Relaxed structures from a DFT study of an O vacancy near the interface of amorphous HfO2 on amorphous InGaZn4O7

They can include metastable forms and reference structures, such as a clean host or a free molecule. Learned potentials proposed many of the starting structures, and made any amorphous part.

A periodic cell (Ga11Hf40In11O156Zn44, charge +1, net moment 1 μB), relaxed in r2SCAN:
262
Lattice="11 0 0 0 11 0 0 0 26.5684" pbc="T T T"
O 4.418 8.617 0.12
O 10.969 7.125 0.563
O 2.969 6.488 0.657
In 1.486 2.533 0.835
O 6.808 8.985 0.882
O 9.737 9.506 0.877
Zn 0.175 10.794 1.03
Zn 7.345 7.117 1.098
O 6.185 5.552 1.31
Zn 5.887 1.821 1.436
Zn 2.859 8.384 1.365
O 5.177 -0.001 1.499
O 1.319 4.493 1.49
O 1.866 9.968 1.515
In 8.011 10.543 1.55
Zn 4.42 5.984 1.936
O 10.868 1.588 1.999
Zn 3.335 0.076 2.137
Zn 10.192 7.953 2.179
O 7.794 1.48 2.262
Zn 5.567 9.198 2.439
O 2.624 1.872 2.484
O 5.379 3.268 2.606
Ga 9.305 2.38 2.713
O 8.91 4.146 2.651
Zn 6.931 4.366 2.679
O 8.438 7.278 2.774
O 4.308 7.826 2.816
Zn 1.465 5.182 3.245
O 3.441 5.471 3.635
O 7.067 9.992 3.554
Zn 0.978 1.854 3.702
O 0.117 6.515 3.68
In 3.716 3.224 3.761
O 10.285 9.176 3.925
O 3.997 10.553 3.98
In 9.053 5.724 4.094
Zn 5.781 0.226 4.387
Zn 8.217 8.7 4.393
O 9.94 1.882 4.463
O 1.702 3.53 4.473
Ga 3.691 7.165 4.454
O 7.106 4.873 4.607
O 2.215 8.36 4.63
Zn 10.13 10.95 4.694
Ga 0.421 7.953 4.798
O 4.996 2.048 5.045
O 1.274 0.334 5.102
Ga 2.739 10.076 5.163
Zn 6.333 3.362 5.449
O 8.232 7.231 5.648
O 9.985 4.956 5.875
O 4.907 7.284 5.851
Zn 9.452 3.067 5.977
Zn 0.99 4.645 5.966
Zn 6.582 6.141 6.066
O 8.897 10.445 6.099
O 5.994 10.83 6.378
O 2.186 6.029 6.466
O 0.023 7.954 6.589
Ga 1.164 1.348 6.668
O 7.722 2.428 6.719
Zn 4.641 1.267 6.776
O 5.369 4.534 6.842
Ga 7.655 0.511 6.931
O 0.337 2.954 6.936
Zn 5.288 8.993 6.865
O 3.352 9.696 6.883
Zn 3.973 5.795 7.158
In 9.409 6.615 7.313
Zn 10.126 9.582 7.37
O 2.82 1.28 7.474
O 0.154 0.238 7.739
Zn 1.776 7.5 7.717
O 7.629 5.542 7.982
In 6.538 3.682 8.422
O 6.255 8.333 8.417
O 5.223 2.02 8.507
Ga 2.648 10.447 8.497
Zn 10.904 3.764 8.623
O 7.688 0.264 8.74
O 10.665 5.604 8.732
O 3.505 6.868 8.787
O 9.366 8.389 8.757
O 1.485 9.039 8.887
Zn 3.313 2.312 9.22
Ga 0.212 0.87 9.473
Zn 5.768 0.537 9.621
In 6.747 6.503 9.621
O 4.179 10.266 9.643
Zn 4.563 8.324 9.707
O 10.366 2.447 9.839
In 7.702 9.363 9.848
O 2.004 0.781 9.86
O 5.365 4.92 10.03
In 10.922 8.934 10.337
Zn 8.317 1.396 10.398
O 7.352 3.136 10.405
In 3.317 5.529 10.429
O 10.071 10.839 10.402
Ga 10.28 5.942 10.496
O 8.443 6.104 10.886
O 6.225 8.06 10.937
O 4.028 2.174 11.033
O 6.939 0.034 11.106
O 0.561 7.106 11.054
Zn 5.574 3.376 11.373
O 8.98 8.844 11.525
In 3.324 0.007 11.564
Zn 8.416 4.264 11.639
O 3.761 7.297 11.592
O 10.468 4.524 11.681
Zn 10.705 2.601 11.828
O 1.556 9.857 11.944
Zn 2.06 8.011 12.139
O 2.396 4.718 12.163
O 9.061 1.578 12.339
Zn 9.386 10.615 12.279
Zn 2.721 2.715 12.408
Zn 8.278 7.385 12.555
Ga 5.184 8.004 12.611
O 4.757 9.808 12.619
O 1.019 1.849 12.96
Zn 6.429 10.814 12.96
Zn 0.59 5.457 13.064
O 5.145 4.002 13.189
O 3.715 0.982 13.445
O 6.536 6.989 13.416
O 8.197 4.099 13.553
O 1.452 7.13 13.733
Zn 1.043 10.859 13.702
O 6.554 1.623 13.832
Zn 3.496 4.991 13.801
Ga 8.284 2.276 13.918
O 9.577 6.646 13.853
O 10.217 9.96 13.895
Zn 6.498 5.067 13.984
Zn 10.763 8.106 14.312
O 7.193 9.562 14.268
O 2.922 3.172 14.427
O 10.94 4.273 14.606
O 4.518 8.138 14.625
Zn 4.087 10.274 14.586
Hf 4.806 2.221 14.703
O 2.218 9.72 14.878
Hf 1.096 2.671 15.008
O 9.371 1.537 15.209
Hf 9.29 5.251 15.334
Hf 2.59 7.711 15.409
Hf 8.763 10.295 15.391
O 3.074 5.745 15.51
Hf 6.527 7.826 15.523
O 0.992 0.82 15.583
O 7.279 5.879 15.609
O 4.755 0.665 16.015
O 5.076 3.764 16.051
O 0.652 7.92 16.126
O 8.481 8.321 16.116
O 8.201 3.737 16.213
O 7.539 0.462 16.517
O 10.264 9.974 16.646
O 1.806 3.293 16.816
Hf 1.332 10.26 16.869
O 5.398 6.573 17.004
O 5.86 9.104 16.966
O 9.831 6.002 17.11
Hf 8.741 2.054 17.238
Hf 3.367 4.608 17.189
O 2.92 8.755 17.175
Hf 6.61 4.706 17.376
Hf 10.133 8 17.479
Hf 5.855 0.063 17.658
O 1.957 0.685 18.078
O 10.249 3.496 18.069
Hf 4.485 7.911 18.187
O 10.176 1.011 18.294
O 7.25 2.867 18.331
O 2.993 6.229 18.354
Hf 0.908 2.285 18.522
O 4.904 4.266 18.517
O 0.383 9.346 18.642
O 7.698 5.805 18.731
O 8.77 8.65 18.913
O 7.517 0.295 18.982
O 4.758 9.864 18.966
O 5.098 1.482 19.198
O 2.333 3.8 19.2
Hf 9.582 5.101 19.184
O 0.265 6.791 19.29
Hf 9.365 10.591 19.567
O 5.64 7.4 19.83
Hf 4.199 3.221 20.104
Hf 1.839 5.662 20.103
Hf 7.22 1.984 20.312
Hf 7.67 7.67 20.287
O 8.657 3.629 20.383
Hf 1.09 8.778 20.394
O 0.639 1.993 20.523
O 2.745 7.555 20.645
O 2.407 10.311 20.568
Hf 4.369 10.962 20.552
O 10.953 4.655 20.749
O 8.993 1.112 20.841
O 8.984 6.386 20.939
O 10.884 10.339 21.048
O 5.91 3.404 21.113
O 3.347 1.661 21.186
O 3.572 4.977 21.204
O 8.356 9.506 21.277
O 6.177 0.508 21.42
Hf 10.015 2.734 21.577
Hf 4.7 7.363 21.67
Hf 1.594 0.72 21.845
O 4.723 9.43 21.881
O 10.961 7.968 22.063
O 6.723 7.968 22.153
O 1.408 5.922 22.328
Hf 10.22 5.885 22.475
O 5.754 5.872 22.646
O 7.873 2.527 22.666
Hf 6.612 10.021 22.696
Hf 9.902 9.861 22.849
O 1.733 3.228 22.941
O 10.848 1.137 22.955
Hf 6.553 4.059 22.973
O 1.629 9.712 23
O 10.309 3.93 23.217
Hf 2.951 4.654 23.152
O 8.287 5.476 23.444
O 3.579 7.286 23.365
Hf 1.546 7.697 23.465
O 8.294 10.876 23.547
O 4.633 3.473 23.628
O 2.388 0.983 23.778
O 8.849 8.258 23.782
Hf 7.124 7.069 24.092
O 5.731 0.595 24.228
Hf 0.542 2.466 24.488
O 10.97 6.715 24.492
O 6.063 8.883 24.489
Hf 7.775 1.502 24.636
O 10.786 9.675 24.745
Hf 4.075 1.878 24.852
Zn 9.146 4.138 24.912
O 2.47 5.678 24.864
O 7.189 3.567 24.97
Hf 1.849 10.429 24.991
O 9.555 2.092 25.118
O 5.613 6.109 25.254
O 2.157 8.412 25.289
Hf 3.932 7.16 25.456
O 2.405 2.921 25.569
Hf 9.859 8.095 25.645
O 3.669 0.022 25.767
O 10.996 4.103 25.76
O 8.201 6.991 25.911
O 0.838 0.883 26.047
Hf 5.577 10.191 26.032
O 7.301 0.384 26.29
Zn 5.919 4.398 26.256
O 5.102 2.614 26.389
Hf 1.101 5.649 26.408

A periodic cell (Ga11Hf40In11O156Zn44, charge +1, net moment 1 μB), relaxed in r2SCAN:
262
Lattice="11 0 0 0 11 0 0 0 26.5684" pbc="T T T"
O 4.408 8.63 0.119
O 10.965 7.139 0.563
O 2.963 6.497 0.654
In 1.469 2.554 0.836
O 6.79 8.996 0.891
O 9.725 9.515 0.89
Zn 0.162 10.81 1.02
Zn 7.316 7.126 1.091
O 6.15 5.57 1.318
Zn 2.831 8.398 1.33
O 5.156 0.021 1.493
Zn 5.827 1.857 1.461
O 1.314 4.516 1.494
In 7.994 10.564 1.541
O 1.833 9.966 1.567
O 10.825 1.616 1.961
Zn 4.38 5.979 1.966
Zn 3.313 0.089 2.137
O 7.734 1.511 2.229
Zn 10.204 7.967 2.187
Zn 5.538 9.228 2.432
O 2.586 1.874 2.495
O 5.297 3.312 2.623
O 8.864 4.176 2.609
Ga 9.254 2.406 2.668
Zn 6.88 4.375 2.687
O 8.435 7.28 2.764
O 4.28 7.851 2.814
Zn 1.45 5.219 3.248
O 7.07 10.009 3.55
Zn 0.904 1.879 3.679
O 3.41 5.517 3.699
O 0.112 6.566 3.677
In 3.658 3.213 3.816
O 10.26 9.198 3.966
O 3.998 10.52 3.966
In 9.029 5.72 4.079
Zn 8.195 8.659 4.321
Zn 5.778 0.25 4.376
O 9.858 1.905 4.409
O 1.63 3.553 4.442
Ga 3.692 7.235 4.46
O 7.087 4.841 4.616
Zn 10.111 10.988 4.711
Ga 0.402 7.976 4.835
O 2.213 8.395 4.813
O 1.25 0.423 5.098
O 4.957 2 5.052
Ga 2.697 10.171 5.151
Zn 6.26 3.339 5.452
O 8.148 7.249 5.65
Zn 9.355 3.071 5.939
O 9.931 4.975 5.858
O 4.868 7.338 5.894
Zn 0.911 4.551 5.974
Zn 6.541 6.111 6.065
O 9.037 10.585 6.246
O 6.068 10.802 6.341
O 2.1 5.855 6.642
O 10.972 7.909 6.61
Ga 1.227 1.44 6.688
O 7.661 2.439 6.734
Zn 4.482 1.143 6.779
O 5.377 4.566 6.85
Zn 5.516 8.992 6.753
O 0.106 2.876 6.921
O 3.377 10.255 6.896
Ga 7.663 0.54 6.978
Zn 3.919 5.731 7.207
O 2.798 2.082 7.309
In 9.35 6.62 7.309
Zn 10.198 9.578 7.428
O 0.523 0.09 7.784
Zn 1.546 7.187 7.902
O 7.661 5.48 8.016
In 6.529 3.608 8.405
O 6.349 8.295 8.367
O 5.259 1.906 8.463
Zn 10.954 3.806 8.593
Ga 2.518 10.25 8.559
O 10.738 5.667 8.728
O 7.704 0.236 8.779
O 9.385 8.379 8.79
O 3.532 6.814 8.871
O 1.467 8.801 8.949
Zn 3.355 2.304 9.153
Ga 0.289 0.856 9.476
Zn 4.639 8.288 9.501
Zn 5.731 0.455 9.609
In 6.745 6.41 9.641
O 4.158 10.154 9.619
O 2.103 0.689 9.783
O 10.549 2.463 9.826
In 7.694 9.311 9.844
O 5.364 4.829 10.005
Zn 8.247 1.335 10.439
O 7.364 3.096 10.402
In 10.914 8.893 10.423
O 10.137 10.829 10.401
In 3.329 5.44 10.485
Ga 10.273 5.908 10.505
O 8.439 6.101 10.905
O 6.079 7.963 10.883
O 4.015 2.153 10.975
O 6.88 10.959 11.111
O 0.521 7.06 11.158
Zn 5.581 3.314 11.373
O 8.934 8.849 11.541
In 3.351 10.945 11.538
Zn 8.395 4.236 11.649
O 10.408 4.487 11.682
Zn 10.732 2.582 11.819
O 1.594 9.757 11.911
O 2.258 4.577 12.118
O 3.74 6.862 12.076
Zn 2.105 7.924 12.191
O 9.058 1.563 12.313
Zn 9.389 10.615 12.281
Zn 2.727 2.644 12.4
Zn 8.306 7.365 12.594
Ga 5.177 7.918 12.619
O 4.722 9.709 12.608
O 1.016 1.77 12.955
Zn 6.383 10.764 12.973
Zn 0.545 5.438 13.07
O 5.136 3.988 13.161
O 3.746 0.944 13.401
O 6.563 6.984 13.436
O 8.176 4.078 13.564
Zn 3.472 5.083 13.64
Zn 1.051 10.825 13.697
O 6.544 1.601 13.794
O 1.418 7.1 13.792
Ga 8.274 2.253 13.907
O 9.591 6.62 13.871
O 10.222 9.937 13.884
Zn 6.475 5.048 14
O 7.191 9.556 14.278
O 2.943 3.167 14.399
Zn 10.767 8.091 14.351
O 10.923 4.229 14.609
Zn 4.089 10.246 14.602
Hf 4.807 2.226 14.681
O 4.539 8.168 14.712
O 2.209 9.696 14.869
Hf 1.126 2.659 14.99
O 9.351 1.504 15.195
Hf 9.288 5.223 15.349
O 3.115 5.728 15.447
Hf 2.6 7.689 15.433
Hf 8.763 10.293 15.386
Hf 6.527 7.817 15.544
O 1.005 0.817 15.589
O 7.28 5.865 15.619
O 4.755 0.66 16.001
O 5.108 3.75 16.034
O 8.491 8.312 16.114
O 8.201 3.717 16.22
O 0.668 7.922 16.17
O 7.529 0.453 16.514
O 10.266 9.971 16.638
O 1.819 3.293 16.803
Hf 1.331 10.255 16.874
O 5.396 6.565 17.016
O 5.888 9.095 17.007
Hf 3.382 4.61 17.133
O 9.833 5.996 17.116
Hf 8.729 2.036 17.244
O 2.925 8.773 17.187
Hf 6.612 4.701 17.381
Hf 10.126 8 17.485
Hf 5.85 0.062 17.655
O 1.958 0.683 18.083
O 10.247 3.492 18.073
Hf 4.484 7.915 18.194
O 10.178 1.008 18.289
O 7.254 2.873 18.342
O 2.975 6.221 18.304
Hf 0.913 2.288 18.513
O 4.894 4.263 18.497
O 7.699 5.81 18.736
O 0.36 9.364 18.656
O 8.76 8.658 18.913
O 7.524 0.312 18.973
O 4.752 9.87 18.971
O 5.096 1.485 19.197
O 2.325 3.796 19.201
Hf 9.579 5.097 19.183
O 0.267 6.807 19.295
Hf 9.371 10.594 19.566
O 5.64 7.399 19.831
Hf 4.193 3.224 20.088
Hf 1.846 5.666 20.074
Hf 7.218 1.989 20.318
Hf 7.667 7.67 20.283
O 8.654 3.637 20.391
Hf 1.087 8.776 20.393
O 0.636 1.994 20.517
O 2.762 7.559 20.599
O 2.405 10.31 20.569
Hf 4.365 10.969 20.552
O 10.955 4.661 20.745
O 8.994 1.117 20.841
O 8.986 6.392 20.936
O 5.901 3.412 21.108
O 10.885 10.343 21.053
O 3.34 1.667 21.179
O 3.568 4.988 21.19
O 8.353 9.51 21.279
O 6.176 0.509 21.417
Hf 10.018 2.737 21.572
Hf 4.693 7.372 21.667
Hf 1.59 0.722 21.837
O 4.72 9.435 21.881
O 10.955 7.978 22.07
O 6.72 7.97 22.15
O 1.407 5.943 22.317
Hf 10.223 5.887 22.463
O 7.859 2.53 22.663
O 5.739 5.88 22.65
Hf 6.611 10.021 22.692
Hf 9.893 9.869 22.847
O 1.73 3.251 22.946
O 10.848 1.145 22.954
Hf 6.544 4.066 22.968
O 1.632 9.716 23
Hf 2.951 4.675 23.139
O 10.305 3.936 23.215
O 8.28 5.484 23.44
O 3.567 7.302 23.36
Hf 1.532 7.704 23.477
O 8.286 10.887 23.541
O 4.624 3.484 23.628
O 2.384 0.998 23.771
O 8.836 8.272 23.789
Hf 7.119 7.074 24.089
O 5.718 0.608 24.23
Hf 0.538 2.478 24.485
O 10.959 6.719 24.499
O 6.049 8.888 24.487
Hf 7.768 1.511 24.631
O 10.781 9.678 24.743
Hf 4.066 1.892 24.851
Zn 9.139 4.146 24.908
O 2.463 5.694 24.858
O 7.179 3.576 24.968
Hf 1.843 10.442 24.979
O 9.548 2.102 25.113
O 5.609 6.12 25.256
O 2.15 8.425 25.299
Hf 3.93 7.171 25.451
O 2.395 2.93 25.574
Hf 9.848 8.105 25.649
O 3.656 0.033 25.768
O 10.989 4.11 25.763
O 8.19 7 25.915
O 0.834 0.888 26.042
Hf 5.567 10.203 26.024
O 7.304 0.369 26.268
Zn 5.91 4.412 26.255
O 5.09 2.631 26.392
Hf 1.093 5.661 26.403

A periodic cell (Ga11Hf40In11O156Zn44), relaxed in r2SCAN:
262
Lattice="11 0 0 0 11 0 0 0 26.5684" pbc="T T T"
O 4.392 8.615 0.123
O 10.945 7.12 0.568
O 2.95 6.477 0.668
In 1.448 2.537 0.862
O 6.775 8.96 0.907
O 9.707 9.492 0.903
Zn 0.139 10.796 1.04
Zn 7.316 7.104 1.111
O 6.145 5.553 1.333
Zn 2.829 8.382 1.361
Zn 5.805 1.833 1.495
O 1.274 4.503 1.505
O 1.829 9.96 1.528
O 5.145 10.996 1.487
In 7.97 10.531 1.566
O 10.813 1.579 2.002
Zn 4.379 5.975 1.987
Zn 3.298 0.085 2.145
Zn 10.22 7.97 2.199
O 7.717 1.467 2.275
O 2.588 1.877 2.51
O 8.858 4.117 2.506
Zn 5.516 9.207 2.452
Ga 9.238 2.353 2.723
O 5.298 3.286 2.663
Zn 6.872 4.351 2.691
O 8.457 7.229 2.817
O 4.245 7.843 2.831
Zn 1.507 5.208 3.253
O 0.151 6.564 3.64
O 7.054 9.949 3.554
Zn 0.898 1.905 3.703
O 3.442 5.495 3.705
In 3.673 3.176 3.885
In 9.138 5.596 3.961
O 10.257 9.19 3.967
O 3.976 10.535 3.962
Zn 8.248 8.635 4.339
Zn 5.776 0.178 4.434
O 9.856 1.954 4.477
O 1.639 3.568 4.456
Ga 3.678 7.221 4.504
O 7.187 4.81 4.609
Zn 10.147 0.004 4.765
Ga 0.411 7.959 4.837
O 2.205 8.42 4.794
O 1.214 0.448 5.087
O 5.006 1.954 5.082
Ga 2.676 10.193 5.156
Zn 6.323 3.291 5.448
O 9.905 5.06 5.832
O 4.911 7.287 5.874
O 7.857 7.533 5.906
Zn 0.932 4.595 6.015
Zn 9.434 3.116 6.117
Zn 6.55 6.007 6.052
O 9.022 10.549 6.237
O 6.127 10.697 6.357
O 2.131 5.976 6.495
O 10.901 7.904 6.581
Zn 6.221 8.729 6.568
Ga 1.227 1.506 6.685
Zn 4.462 1.09 6.803
O 7.689 2.434 6.762
O 5.357 4.526 6.805
O 3.262 10.396 6.887
Ga 7.676 0.533 6.987
O 0.205 3.018 7.015
O 2.818 2.146 7.237
Zn 3.943 5.804 7.154
In 9.316 6.628 7.339
Zn 10.226 9.595 7.45
O 0.414 0.201 7.751
Zn 1.49 7.149 7.918
O 7.64 5.449 8.006
In 6.488 3.588 8.401
O 6.403 8.238 8.425
O 5.213 1.901 8.47
Ga 2.513 10.255 8.559
O 10.848 5.716 8.681
O 7.684 0.236 8.794
Zn 0.852 3.933 8.809
O 3.485 6.819 8.829
O 9.387 8.403 8.805
O 1.389 8.846 8.873
Zn 3.262 2.426 9.139
Ga 0.277 0.944 9.45
Zn 4.634 8.258 9.407
Zn 5.677 0.431 9.584
O 4.141 10.111 9.61
O 2.1 0.687 9.743
In 6.709 6.367 9.651
O 10.805 2.63 9.827
In 7.68 9.3 9.862
O 5.298 4.801 9.958
In 3.126 5.242 10.274
O 7.335 3.11 10.412
Ga 10.293 5.888 10.439
In 10.905 8.93 10.416
O 10.144 10.894 10.393
Zn 8.156 1.327 10.467
O 8.444 6.113 10.866
O 6.058 7.941 10.876
O 3.994 2.118 10.981
O 0.486 7.084 11.145
O 6.819 10.947 11.109
Zn 5.532 3.322 11.353
In 3.34 10.946 11.512
Zn 8.401 4.246 11.635
O 8.923 8.889 11.557
O 10.385 4.532 11.705
Zn 10.775 2.621 11.783
O 1.592 9.739 11.902
O 3.713 6.768 12.044
Zn 2.11 7.878 12.126
O 2.212 4.551 12.153
O 9.06 1.606 12.277
Zn 9.422 10.662 12.263
Zn 2.723 2.642 12.416
Ga 5.131 7.87 12.543
Zn 8.283 7.364 12.56
O 4.673 9.665 12.602
O 0.999 1.776 12.988
Zn 6.335 10.732 12.966
Zn 0.557 5.439 13.063
O 5.129 3.973 13.159
O 3.742 0.921 13.41
O 6.523 6.99 13.426
Zn 3.488 5.149 13.545
O 8.163 4.092 13.565
Zn 1.048 10.841 13.692
O 6.539 1.58 13.782
O 1.396 7.131 13.772
Ga 8.256 2.261 13.868
O 9.541 6.654 13.884
O 10.207 9.968 13.882
Zn 6.457 5.051 13.994
Zn 10.749 8.113 14.311
O 7.147 9.557 14.295
O 2.954 3.156 14.428
O 10.917 4.254 14.636
Zn 4.067 10.235 14.596
Hf 4.804 2.218 14.673
O 4.499 8.182 14.754
O 2.174 9.725 14.895
Hf 1.13 2.683 14.996
O 9.302 1.507 15.179
Hf 9.272 5.245 15.341
O 3.109 5.737 15.403
Hf 2.564 7.694 15.418
Hf 8.731 10.305 15.374
Hf 6.488 7.822 15.528
O 0.966 0.858 15.633
O 7.252 5.875 15.619
O 4.751 0.661 16.01
O 5.125 3.751 16.026
O 8.456 8.326 16.119
O 8.195 3.742 16.235
O 0.628 7.925 16.156
O 7.522 0.443 16.544
O 10.234 9.986 16.628
O 1.824 3.315 16.828
Hf 1.299 10.264 16.876
O 5.357 6.535 17.023
O 5.864 9.075 17.022
Hf 3.392 4.624 17.082
O 9.805 6.004 17.129
Hf 8.724 2.046 17.222
O 2.881 8.756 17.2
Hf 6.594 4.696 17.378
Hf 10.081 8.015 17.459
Hf 5.83 0.045 17.662
O 1.94 0.675 18.105
O 10.239 3.493 18.075
Hf 4.447 7.902 18.192
O 10.144 1.011 18.301
O 7.237 2.841 18.333
O 2.95 6.191 18.299
Hf 0.902 2.286 18.521
O 4.87 4.238 18.49
O 0.315 9.367 18.652
O 7.674 5.8 18.754
O 8.738 8.641 18.922
O 7.48 0.261 19.009
O 4.713 9.857 18.973
O 5.077 1.468 19.211
Hf 9.558 5.087 19.188
O 2.293 3.764 19.259
O 0.271 6.813 19.331
Hf 9.347 10.582 19.566
O 5.615 7.386 19.831
Hf 4.172 3.206 20.083
Hf 1.836 5.647 20.078
Hf 7.192 1.962 20.312
Hf 7.644 7.646 20.281
O 8.632 3.615 20.385
Hf 1.054 8.743 20.376
O 0.608 1.97 20.528
O 2.748 7.548 20.596
O 2.379 10.282 20.579
Hf 4.339 10.946 20.562
O 10.93 4.647 20.751
O 8.966 1.096 20.85
O 8.97 6.377 20.943
O 5.882 3.389 21.115
O 10.862 10.317 21.058
O 3.316 1.645 21.189
O 3.574 4.997 21.194
O 8.331 9.489 21.293
O 6.148 0.493 21.435
Hf 9.99 2.717 21.577
Hf 4.673 7.343 21.665
Hf 1.567 0.696 21.842
O 4.704 9.409 21.885
O 10.938 7.965 22.078
O 6.7 7.939 22.153
O 1.395 5.931 22.321
Hf 10.214 5.868 22.464
O 7.854 2.515 22.675
O 5.719 5.855 22.669
Hf 6.598 9.995 22.69
Hf 9.874 9.85 22.852
O 10.828 1.131 22.959
O 1.731 3.255 22.97
Hf 6.529 4.041 22.973
O 1.615 9.709 23.023
Hf 2.955 4.677 23.144
O 10.293 3.918 23.216
O 8.265 5.464 23.446
O 3.55 7.277 23.366
Hf 1.517 7.696 23.48
O 8.267 10.868 23.548
O 4.612 3.465 23.643
O 2.349 0.993 23.792
O 8.816 8.252 23.797
Hf 7.1 7.052 24.097
O 5.705 0.598 24.253
Hf 0.532 2.463 24.491
O 10.946 6.705 24.502
O 6.04 8.871 24.491
Hf 7.755 1.489 24.645
O 10.758 9.664 24.754
Hf 4.046 1.88 24.871
Zn 9.125 4.125 24.91
O 2.453 5.67 24.872
O 7.162 3.556 24.977
Hf 1.821 10.428 25.004
O 9.536 2.087 25.118
O 5.591 6.105 25.273
O 2.131 8.405 25.305
Hf 3.909 7.154 25.465
O 2.381 2.909 25.604
Hf 9.831 8.085 25.653
O 3.643 0.015 25.77
O 10.977 4.097 25.761
O 8.176 6.976 25.927
Hf 5.555 10.187 26.032
O 0.81 0.878 26.061
O 7.303 0.339 26.282
Zn 5.897 4.394 26.265
O 5.078 2.614 26.416
Hf 1.078 5.642 26.412
